Relaxed structures from a DFT study of interstitial H at the coherent twin boundary on (111) in ZnSe (F-43m)

They can include metastable forms and reference structures, such as a clean host or a free molecule. Learned potentials proposed many of the starting structures, and made any amorphous part.

A guest at one site (HSe120Zn120, charge +1), relaxed in r2SCAN:
241
Lattice="12.0207 -6.9402 0 0 13.8803 0 0 0 32.7394" pbc="T T T"
Se 6.009 -3.469 2.432
Se 9.995 -3.455 2.414
Se 0 0.002 2.428
Se 4.009 0.002 2.428
Se 8.014 0.004 2.432
Se 2.005 3.473 2.428
Se 6.035 3.486 2.414
Se 10.021 3.471 2.432
Se -0.001 6.94 2.432
Se 4.01 6.94 2.432
Se 8.016 6.945 2.432
Se 2.005 10.385 2.414
Zn 11.989 -4.606 3.18
Zn 6.016 -1.157 3.234
Zn 10.017 -1.148 3.244
Zn 4.041 2.334 3.181
Zn 8.022 2.313 3.244
Zn 12.017 2.311 3.244
Zn 2.005 5.791 3.234
Zn 6.013 5.792 3.244
Zn 10.014 5.783 3.234
Zn 4.013 9.251 3.244
Zn 8.008 9.253 3.244
Zn 2.005 12.687 3.18
Se 8.014 -4.625 5.706
Se 11.972 -4.596 5.672
Se 6.023 -1.162 5.7
Se 10.018 -1.154 5.706
Se 4.058 2.344 5.672
Se 8.016 2.315 5.706
Se 2.005 5.799 5.7
Se 6.012 5.786 5.706
Se 10.006 5.779 5.7
Se 0.001 9.255 5.706
Se 4.008 9.255 5.706
Se 2.005 12.668 5.672
Zn 2.004 1.159 5.807
Zn 4.047 -2.323 6.534
Zn 8.025 -2.317 6.541
Zn 6.041 1.131 6.533
Zn 10.019 1.159 6.534
Zn 8.005 4.623 6.541
Zn 11.983 4.618 6.533
Zn 0.011 4.668 6.534
Zn 3.999 4.668 6.533
Zn 2.005 8.111 6.541
Zn 6.012 8.099 6.534
Zn 9.989 8.071 6.533
H 2.005 1.159 7.907
Se 4.019 -2.318 8.993
Se 8.014 -2.311 8.997
Se 6.023 1.153 8.993
Se 10.018 1.159 8.993
Se 0.001 4.642 8.993
Se 4.009 4.642 8.993
Se 8.016 4.629 8.997
Se 12.011 4.622 8.993
Se 2.005 8.097 8.997
Se 6.012 8.099 8.993
Se 10.007 8.093 8.993
Se 2.005 1.159 9.381
Zn 8.001 -4.62 9.83
Zn 6.018 -1.159 9.842
Zn 10.007 -1.145 9.83
Zn 8.029 2.32 9.83
Zn 12.019 2.301 9.83
Zn 2.004 5.793 9.842
Zn 6.023 5.795 9.83
Zn 10.012 5.782 9.842
Zn 4.011 9.241 9.83
Zn 11.883 -4.545 9.906
Zn 4.147 2.396 9.906
Zn 2.005 12.566 9.906
Se 8.013 -4.624 12.275
Se 12.008 -4.616 12.326
Se 6.015 -1.157 12.28
Se 10.017 -1.154 12.275
Se 4.023 2.324 12.326
Se 8.017 2.316 12.275
Se 2.005 5.789 12.28
Se 6.013 5.786 12.275
Se 10.015 5.783 12.28
Se 0.001 9.254 12.275
Se 4.008 9.254 12.275
Se 2.005 12.709 12.326
Zn 9.993 -3.453 13.131
Zn 4.024 -0.007 13.124
Zn 8.018 0.005 13.107
Zn 12.017 0.003 13.107
Zn 2.005 3.49 13.124
Zn 6.037 3.487 13.131
Zn 10.02 3.468 13.107
Zn 4.013 6.943 13.107
Zn 8.012 6.945 13.107
Zn 12.006 6.933 13.124
Zn 2.005 10.383 13.131
Zn 6.01 10.408 13.107
Se 6.011 -3.469 15.549
Se 8.015 0.003 15.549
Se 10.019 3.471 15.549
Se 0 6.941 15.549
Se 4.009 6.941 15.549
Se 8.015 6.943 15.549
Se 10.012 -3.464 15.566
Se 0 0.001 15.561
Se 4.01 0.001 15.561
Se 2.005 3.474 15.561
Se 6.018 3.476 15.566
Se 2.005 10.405 15.566
Zn 10.014 -5.781 16.38
Zn 4.01 -2.315 16.38
Zn 8.007 -2.307 16.381
Zn 12.019 -2.308 16.38
Zn 2.005 1.159 16.38
Zn 6.016 1.159 16.38
Zn 10.018 1.159 16.375
Zn 4.011 4.632 16.38
Zn 8.023 4.633 16.381
Zn 2.005 8.09 16.381
Zn 6.011 8.099 16.375
Zn -0.001 11.565 16.38
Se 10.017 -5.782 18.823
Se 4.008 -2.312 18.823
Se 8.012 -2.31 18.824
Se 2.005 1.159 18.823
Se 6.012 1.159 18.824
Se 10.018 1.158 18.819
Se 0.001 4.629 18.823
Se 4.009 4.629 18.824
Se 8.017 4.63 18.824
Se 2.005 8.096 18.824
Se 6.011 8.099 18.819
Se 0.001 11.568 18.824
Zn 8.014 -4.624 19.64
Zn 2.005 -1.156 19.641
Zn 6.01 -1.154 19.644
Zn 10.017 -1.154 19.64
Zn 0 2.316 19.641
Zn 4.009 2.316 19.641
Zn 8.016 2.316 19.64
Zn 2.005 5.784 19.644
Zn 6.013 5.786 19.64
Zn 10.02 5.786 19.644
Zn 0.001 9.254 19.64
Zn 4.008 9.254 19.64
Se 8.014 -4.625 22.088
Se 2.004 -1.155 22.088
Se 6.011 -1.155 22.09
Se 10.018 -1.155 22.088
Se 0.001 2.315 22.088
Se 4.008 2.315 22.088
Se 8.015 2.315 22.088
Se 2.004 5.785 22.09
Se 6.012 5.785 22.088
Se 10.019 5.786 22.09
Se 0.001 9.255 22.088
Se 4.008 9.255 22.088
Zn 6.011 -3.469 22.909
Zn 10.018 -3.468 22.908
Zn 0.002 0.002 22.909
Zn 4.007 0.002 22.909
Zn 8.015 0.002 22.909
Zn 2.004 3.471 22.909
Zn 6.012 3.472 22.908
Zn 10.019 3.472 22.909
Zn 0.001 6.942 22.909
Zn 4.008 6.942 22.909
Zn 8.015 6.942 22.909
Zn 2.004 10.412 22.908
Se 6.011 -3.469 25.366
Se 10.018 -3.468 25.366
Se 0.002 0.002 25.366
Se 4.007 0.002 25.366
Se 8.015 0.002 25.366
Se 2.004 3.471 25.366
Se 6.012 3.472 25.366
Se 10.018 3.472 25.366
Se 0.001 6.942 25.366
Se 4.008 6.942 25.366
Se 8.015 6.942 25.366
Se 2.004 10.412 25.366
Zn 8.015 -4.625 26.179
Zn 2.005 -1.155 26.179
Zn 6.011 -1.155 26.176
Zn 10.018 -1.155 26.179
Zn 0.001 2.315 26.179
Zn 4.008 2.315 26.179
Zn 8.015 2.315 26.179
Zn 2.005 5.785 26.176
Zn 6.011 5.785 26.179
Zn 10.019 5.786 26.176
Zn 0.001 9.255 26.179
Zn 4.008 9.255 26.179
Se 8.014 -4.625 28.634
Se 2.004 -1.155 28.634
Se 6.01 -1.154 28.631
Se 10.018 -1.155 28.634
Se 0.001 2.315 28.634
Se 4.008 2.315 28.634
Se 8.015 2.315 28.634
Se 2.004 5.784 28.631
Se 6.012 5.786 28.634
Se 10.02 5.786 28.631
Se 0.001 9.255 28.634
Se 4.008 9.255 28.634
Zn 10.018 -5.782 29.439
Zn 4.008 -2.312 29.439
Zn 8.013 -2.31 29.437
Zn 2.005 1.159 29.439
Zn 6.012 1.158 29.439
Zn 10.018 1.159 29.441
Zn 0.001 4.629 29.439
Zn 4.008 4.629 29.439
Zn 8.017 4.63 29.437
Zn 2.005 8.096 29.437
Zn 6.011 8.099 29.441
Zn 0.001 11.569 29.439
Se 10.017 -5.781 31.9
Se 4.008 -2.312 31.9
Se 8.008 -2.308 31.897
Se 2.005 1.159 31.901
Se 6.012 1.159 31.9
Se 10.018 1.159 31.902
Se 0 4.629 31.9
Se 4.009 4.629 31.9
Se 8.021 4.632 31.897
Se 2.005 8.091 31.897
Se 6.011 8.099 31.902
Se 0.001 11.568 31.9
Zn 6.011 -3.469 32.708
Zn 10.012 -3.464 32.69
Zn 0 0.001 32.699
Zn 4.009 0.001 32.699
Zn 8.016 0.003 32.708
Zn 2.005 3.473 32.699
Zn 6.018 3.476 32.69
Zn 10.019 3.471 32.708
Zn 0 6.942 32.708
Zn 4.01 6.942 32.708
Zn 8.014 6.943 32.708
Zn 2.005 10.404 32.69

A guest at one site (HSe120Zn120, charge +1), relaxed in r2SCAN:
241
Lattice="12.0207 -6.9402 0 0 13.8803 0 0 0 32.7394" pbc="T T T"
H 0.001 0.003 1.356
Se 6.013 -3.468 2.443
Se 10.009 -3.461 2.439
Se 4.019 0.007 2.438
Se 8.015 0.002 2.439
Se 2.014 3.479 2.438
Se 6.01 3.472 2.443
Se 10.017 3.461 2.438
Se 0.001 6.944 2.443
Se 4.008 6.942 2.439
Se 8.004 6.947 2.438
Se 2.006 10.401 2.438
Se 0.001 0.002 2.829
Zn 8.008 -4.62 3.284
Zn 6.025 -1.159 3.274
Zn 10.016 -1.14 3.274
Zn 4.016 2.32 3.284
Zn 8.004 2.306 3.274
Zn 2.008 5.8 3.274
Zn 5.998 5.781 3.274
Zn 0.001 9.247 3.284
Zn 4.019 9.246 3.274
Zn 2.143 -1.235 3.353
Zn 0.001 2.476 3.353
Zn 9.88 5.706 3.353
Se 8.012 -4.623 5.723
Se 6.013 -1.155 5.719
Se 10.019 -1.153 5.719
Se 4.011 2.317 5.723
Se 8.014 2.315 5.719
Se 2.005 5.787 5.719
Se 6.01 5.785 5.719
Se 0.001 9.252 5.723
Se 4.01 9.255 5.719
Se 2.019 -1.163 5.772
Se 0.001 2.332 5.772
Se 10.004 5.777 5.772
Zn 10.002 -5.772 6.575
Zn 4.033 -2.326 6.581
Zn 8.017 -2.307 6.556
Zn 2.021 1.168 6.575
Zn 6.015 1.155 6.557
Zn 10.014 1.158 6.557
Zn 4.007 4.633 6.557
Zn 7.99 4.614 6.581
Zn 0.001 4.658 6.581
Zn 2.009 8.098 6.556
Zn 6.009 8.096 6.557
Zn 0.001 11.55 6.575
Se 10.017 -5.781 9.017
Se 4.014 -2.315 9.022
Se 8.017 -2.311 9.005
Se 2.006 1.159 9.017
Se 6.011 1.157 9.005
Se 10.017 1.16 9.005
Se 0.001 4.636 9.022
Se 4.006 4.629 9.005
Se 8.009 4.625 9.022
Se 2.006 8.1 9.005
Se 6.012 8.097 9.005
Se 0.001 11.568 9.017
Zn 8.011 -4.623 9.835
Zn 2.008 -1.157 9.838
Zn 6.017 -1.153 9.837
Zn 10.014 -1.15 9.837
Zn 0.001 2.319 9.838
Zn 4.012 2.318 9.835
Zn 8.013 2.31 9.837
Zn 2.009 5.79 9.837
Zn 6.005 5.787 9.837
Zn 10.015 5.784 9.838
Zn 4.01 9.25 9.837
Zn 0.001 9.251 9.835
Se 8.014 -4.624 12.278
Se 2.005 -1.155 12.28
Se 6.013 -1.154 12.28
Se 10.017 -1.154 12.28
Se 0.001 2.316 12.28
Se 4.009 2.316 12.278
Se 8.015 2.314 12.28
Se 2.006 5.786 12.28
Se 6.01 5.786 12.28
Se 10.018 5.785 12.28
Se 0.001 9.254 12.278
Se 4.008 9.254 12.28
Zn 6.011 -3.468 13.098
Zn 10.017 -3.468 13.097
Zn 0.001 0.002 13.098
Zn 4.009 0.003 13.097
Zn 8.015 0.002 13.102
Zn 2.005 3.472 13.097
Zn 6.012 3.472 13.098
Zn 10.018 3.471 13.097
Zn 0.001 6.941 13.098
Zn 4.008 6.942 13.102
Zn 8.014 6.943 13.097
Zn 2.004 10.411 13.097
Se 6.011 -3.468 15.545
Se 10.018 -3.468 15.545
Se 0.001 0.002 15.546
Se 4.008 0.002 15.545
Se 8.015 0.002 15.548
Se 2.005 3.472 15.545
Se 6.012 3.472 15.545
Se 10.018 3.472 15.545
Se 0.001 6.942 15.545
Se 4.008 6.942 15.548
Se 8.015 6.942 15.545
Se 2.004 10.412 15.545
Zn 10.018 -5.782 16.36
Zn 4.007 -2.311 16.359
Zn 8.015 -2.312 16.36
Zn 2.004 1.159 16.36
Zn 6.011 1.159 16.36
Zn 10.019 1.159 16.36
Zn 0.001 4.628 16.359
Zn 4.008 4.628 16.36
Zn 8.015 4.629 16.359
Zn 2.004 8.099 16.36
Zn 6.012 8.099 16.36
Zn 0.001 11.569 16.36
Se 10.018 -5.782 18.812
Se 4.008 -2.311 18.811
Se 8.014 -2.312 18.812
Se 2.004 1.159 18.812
Se 6.011 1.159 18.812
Se 10.019 1.159 18.812
Se 0.001 4.628 18.811
Se 4.008 4.628 18.812
Se 8.015 4.629 18.812
Se 2.004 8.099 18.812
Se 6.011 8.099 18.812
Se 0.001 11.569 18.812
Zn 8.015 -4.625 19.623
Zn 2.004 -1.155 19.622
Zn 6.011 -1.154 19.621
Zn 10.018 -1.155 19.621
Zn 0.001 2.315 19.622
Zn 4.008 2.315 19.623
Zn 8.015 2.315 19.621
Zn 2.005 5.785 19.621
Zn 6.011 5.786 19.621
Zn 10.018 5.785 19.622
Zn 0.001 9.255 19.623
Zn 4.007 9.255 19.621
Se 8.014 -4.625 22.079
Se 2.004 -1.155 22.078
Se 6.011 -1.154 22.076
Se 10.017 -1.155 22.076
Se 0.001 2.315 22.078
Se 4.008 2.316 22.079
Se 8.015 2.315 22.076
Se 2.005 5.785 22.076
Se 6.011 5.786 22.076
Se 10.018 5.785 22.078
Se 0.001 9.255 22.079
Se 4.007 9.255 22.076
Zn 6.009 -3.467 22.887
Zn 10.018 -3.468 22.889
Zn 0.001 0.002 22.889
Zn 4.008 0.002 22.889
Zn 8.015 0.002 22.89
Zn 2.004 3.472 22.889
Zn 6.013 3.473 22.887
Zn 10.018 3.472 22.889
Zn 0.001 6.94 22.887
Zn 4.008 6.942 22.89
Zn 8.014 6.942 22.889
Zn 2.005 10.412 22.889
Se 6.005 -3.464 25.352
Se 10.017 -3.467 25.356
Se 0.001 0.002 25.356
Se 4.009 0.002 25.356
Se 8.015 0.002 25.356
Se 2.005 3.473 25.356
Se 6.018 3.476 25.352
Se 10.018 3.471 25.356
Se 0.001 6.935 25.352
Se 4.008 6.942 25.356
Se 8.014 6.943 25.356
Se 2.005 10.411 25.356
Zn 8.008 -4.621 26.147
Zn 4.015 2.319 26.147
Zn 0.001 9.248 26.147
Zn 2.006 -1.155 26.156
Zn 6.013 -1.153 26.164
Zn 10.016 -1.154 26.164
Zn 0.001 2.317 26.156
Zn 8.015 2.314 26.164
Zn 2.006 5.786 26.164
Zn 6.01 5.787 26.164
Zn 10.017 5.785 26.156
Zn 4.007 9.254 26.164
Se 7.991 -4.611 28.61
Se 2.005 -1.155 28.624
Se 6.012 -1.152 28.627
Se 10.016 -1.155 28.627
Se 0.001 2.316 28.624
Se 4.031 2.329 28.61
Se 8.017 2.314 28.627
Se 2.007 5.785 28.627
Se 6.011 5.788 28.627
Se 10.018 5.785 28.624
Se 0.001 9.229 28.61
Se 4.006 9.254 28.627
Zn 9.985 -5.762 29.378
Zn 4.013 -2.314 29.426
Zn 8.014 -2.305 29.441
Zn 2.038 1.178 29.378
Zn 6.017 1.156 29.441
Zn 10.013 1.155 29.441
Zn 0.001 4.635 29.426
Zn 4.009 4.635 29.441
Zn 8.01 4.626 29.426
Zn 2.01 8.095 29.44
Zn 6.006 8.096 29.441
Zn 0.001 11.531 29.377
Se 9.969 -5.752 31.869
Se 4.025 -2.321 31.892
Se 8.018 -2.311 31.903
Se 2.054 1.188 31.869
Se 6.01 1.156 31.903
Se 10.017 1.162 31.903
Se 0.001 4.649 31.892
Se 4.005 4.629 31.903
Se 7.998 4.619 31.892
Se 2.006 8.102 31.903
Se 6.013 8.096 31.903
Se 0.001 11.512 31.868
Zn 0.001 0.002 31.997
Zn 6.027 -3.476 32.731
Zn 10.035 -3.426 32.724
Zn 4.036 -0.033 32.724
Zn 8.015 0.002 32.725
Zn 1.988 3.514 32.724
Zn 5.997 3.464 32.731
Zn 9.974 3.466 32.724
Zn 4.008 6.942 32.725
Zn 7.987 6.907 32.724
Zn 0.001 6.96 32.731
Zn 2.049 10.406 32.724

A guest at one site (HSe120Zn120, charge +1), relaxed in r2SCAN:
241
Lattice="12.0207 -6.9402 0 0 13.8803 0 0 0 32.7394" pbc="T T T"
Se 6.017 -3.474 2.434
Se 10.022 -3.471 2.436
Se 0.006 -0.001 2.436
Se 4.013 0 2.437
Se 8.019 0 2.433
Se 2.009 3.469 2.437
Se 6.016 3.469 2.437
Se 10.026 3.471 2.434
Se 0.006 6.94 2.436
Se 4.013 6.939 2.436
Se 8.02 6.939 2.436
Se 2.01 10.409 2.436
Zn 8.02 -4.629 3.243
Zn 2.01 -1.158 3.241
Zn 6.017 -1.161 3.235
Zn 10.022 -1.157 3.238
Zn 0.005 2.313 3.239
Zn 4.013 2.313 3.242
Zn 8.023 2.314 3.235
Zn 2.009 5.784 3.239
Zn 6.017 5.783 3.241
Zn 10.024 5.783 3.243
Zn 0.007 9.253 3.243
Zn 4.013 9.253 3.243
Se 8.022 -4.631 5.705
Se 2.011 -1.16 5.704
Se 6.018 -1.168 5.696
Se 10.022 -1.157 5.7
Se 0.005 2.312 5.703
Se 4.017 2.31 5.709
Se 8.03 2.316 5.696
Se 2.01 5.784 5.703
Se 6.02 5.783 5.704
Se 10.026 5.782 5.705
Se 0.01 9.253 5.705
Se 4.015 9.251 5.705
Zn 10.024 -5.786 6.516
Zn 4.014 -2.317 6.514
Zn 8.023 -2.318 6.512
Zn 6.034 1.146 6.483
Zn 2.007 1.152 6.503
Zn 10.029 1.155 6.512
Zn 0.004 4.627 6.501
Zn 4.015 4.631 6.503
Zn 8.023 4.627 6.514
Zn 2.012 8.097 6.516
Zn 6.017 8.096 6.516
Zn 0.007 11.566 6.516
Se 10.027 -5.787 8.989
Se 8.025 -2.322 8.983
Se 12.013 -2.306 8.977
Se 2 1.149 8.984
Se 6.059 1.131 8.956
Se 10.033 1.155 8.983
Se 4.014 4.638 8.985
Se 8.026 4.629 8.987
Se 2.014 8.094 8.989
Se 6.017 8.094 8.987
Se 0.009 11.567 8.987
Se 4.013 11.56 8.987
Zn 4.037 2.298 9.622
Zn 8.021 -4.632 9.796
Zn 6.02 -1.18 9.791
Zn 10.011 -1.15 9.805
Zn 0.001 2.333 9.768
Zn 8.041 2.321 9.791
Zn 1.99 5.777 9.769
Zn 6.03 5.786 9.798
Zn 10.03 5.782 9.805
Zn 4.017 9.247 9.805
Zn 0.01 9.254 9.796
Zn 2.014 12.709 9.798
Se 4.322 2.134 12.133
Se 11.966 -4.646 12.252
Se 6.048 -1.191 12.256
Se 10.024 -1.158 12.265
Se 8.066 2.302 12.256
Se 1.995 5.845 12.252
Se 6.011 5.794 12.262
Se 10.021 5.791 12.264
Se 7.997 9.238 12.256
Se 0.008 9.279 12.256
Se 4.005 9.25 12.264
Se 1.997 12.722 12.262
H 3.118 2.832 12.616
Zn 9.951 -3.467 13.097
Zn 4.029 -0.164 13.138
Zn 8.029 -0.006 13.104
Zn 11.987 0.06 13.097
Zn 6.167 3.536 13.138
Zn 10.043 3.489 13.101
Zn 8.023 6.941 13.1
Zn 12.019 6.915 13.124
Zn 4.03 6.958 13.124
Zn 2.01 10.406 13.1
Zn 6.01 10.383 13.1
Zn 1.415 3.812 13.336
Se 6.006 -3.464 15.546
Se 10.009 -3.463 15.546
Se 8.013 0.004 15.546
Se 12.013 0.008 15.547
Se 10.012 3.475 15.546
Se 8.007 6.944 15.546
Se 1.999 10.419 15.546
Se 4.003 0.005 15.556
Se 1.987 3.482 15.613
Se 6.007 3.475 15.556
Se 12.001 6.938 15.556
Se 4.002 6.963 15.556
Zn 8.004 -2.307 16.38
Zn 11.975 -2.284 16.431
Zn 1.978 1.122 16.383
Zn 6.018 1.155 16.38
Zn 10.009 1.166 16.38
Zn 8.019 4.638 16.387
Zn 12.014 4.619 16.384
Zn 4.027 4.67 16.383
Zn 1.989 8.112 16.383
Zn 6.016 8.111 16.384
Zn 9.999 8.106 16.383
Zn 4.002 11.561 16.387
Se 10.011 -5.778 18.822
Se 4.002 -2.308 18.825
Se 8.008 -2.308 18.822
Se 1.999 1.162 18.82
Se 6.007 1.161 18.819
Se 10.012 1.163 18.822
Se 4.002 4.632 18.82
Se 8.009 4.632 18.825
Se 12.016 4.631 18.824
Se 1.998 8.104 18.823
Se 6.006 8.103 18.824
Se 12.008 -2.303 18.852
Zn 1.998 -1.154 19.649
Zn 6.006 -1.152 19.649
Zn 4.006 2.317 19.646
Zn 8.01 2.319 19.649
Zn 6.007 5.791 19.649
Zn 10.013 5.788 19.649
Zn 4.003 9.259 19.649
Zn 8.009 -4.62 19.651
Zn 12.013 -4.628 19.652
Zn 9.999 -1.143 19.66
Zn 12.015 2.319 19.651
Zn 2.003 5.795 19.652
Se 8.011 -4.622 22.093
Se 12.018 -4.624 22.093
Se 2 -1.152 22.091
Se 6.007 -1.151 22.091
Se 10.011 -1.151 22.099
Se 4.004 2.318 22.088
Se 8.01 2.318 22.091
Se 12.017 2.318 22.093
Se 2.002 5.789 22.093
Se 6.007 5.788 22.091
Se 10.014 5.788 22.092
Se 4.004 9.258 22.092
Zn 12.017 -6.937 22.921
Zn 6.007 -3.465 22.919
Zn 10.014 -3.466 22.92
Zn 4.004 0.004 22.918
Zn 8.008 0.006 22.923
Zn 12.018 0.005 22.92
Zn 2.001 3.474 22.918
Zn 6.007 3.475 22.918
Zn 10.014 3.474 22.919
Zn 4.005 6.946 22.921
Zn 8.011 6.944 22.919
Zn 2.001 10.415 22.919
Se 6.01 -3.467 25.371
Se 10.017 -3.467 25.372
Se -0.001 0.003 25.372
Se 4.006 0.004 25.37
Se 8.012 0.004 25.374
Se 2.003 3.473 25.37
Se 6.009 3.473 25.37
Se 10.016 3.473 25.371
Se 0 6.943 25.372
Se 4.006 6.944 25.372
Se 8.013 6.943 25.371
Se 2.003 10.414 25.371
Zn 8.013 -4.624 26.19
Zn 2.003 -1.153 26.19
Zn 6.009 -1.154 26.191
Zn 10.017 -1.154 26.191
Zn 0 2.316 26.191
Zn 4.006 2.317 26.19
Zn 8.013 2.317 26.191
Zn 2.003 5.786 26.191
Zn 6.01 5.786 26.19
Zn 10.016 5.786 26.191
Zn 0 9.257 26.19
Zn 4.006 9.257 26.191
Se 8.015 -4.625 28.64
Se 2.005 -1.155 28.64
Se 6.011 -1.155 28.64
Se 10.019 -1.155 28.64
Se 0.002 2.315 28.64
Se 4.008 2.315 28.64
Se 8.015 2.316 28.64
Se 2.005 5.785 28.64
Se 6.012 5.785 28.64
Se 10.019 5.785 28.64
Se 0.002 9.256 28.64
Se 4.008 9.256 28.64
Zn 10.019 -5.782 29.453
Zn 4.009 -2.312 29.454
Zn 8.016 -2.312 29.453
Zn 2.005 1.159 29.453
Zn 6.012 1.159 29.453
Zn 10.019 1.159 29.453
Zn 0.002 4.629 29.454
Zn 4.009 4.628 29.453
Zn 8.015 4.629 29.454
Zn 2.005 8.099 29.453
Zn 6.012 8.098 29.452
Zn 0.002 11.569 29.452
Se 10.021 -5.783 31.907
Se 4.011 -2.313 31.908
Se 8.018 -2.313 31.907
Se 2.007 1.158 31.908
Se 6.014 1.158 31.907
Se 10.021 1.158 31.907
Se 0.004 4.627 31.908
Se 4.01 4.627 31.908
Se 8.018 4.627 31.908
Se 2.007 8.098 31.907
Se 6.014 8.096 31.907
Se 0.005 11.568 31.907
Zn 6.015 -3.471 32.715
Zn 10.021 -3.47 32.716
Zn 0.004 0.001 32.717
Zn 4.011 0.001 32.717
Zn 8.018 0.001 32.715
Zn 2.008 3.471 32.717
Zn 6.014 3.471 32.717
Zn 10.023 3.471 32.715
Zn 0.004 6.941 32.716
Zn 4.011 6.941 32.717
Zn 8.018 6.94 32.717
Zn 2.008 10.411 32.717
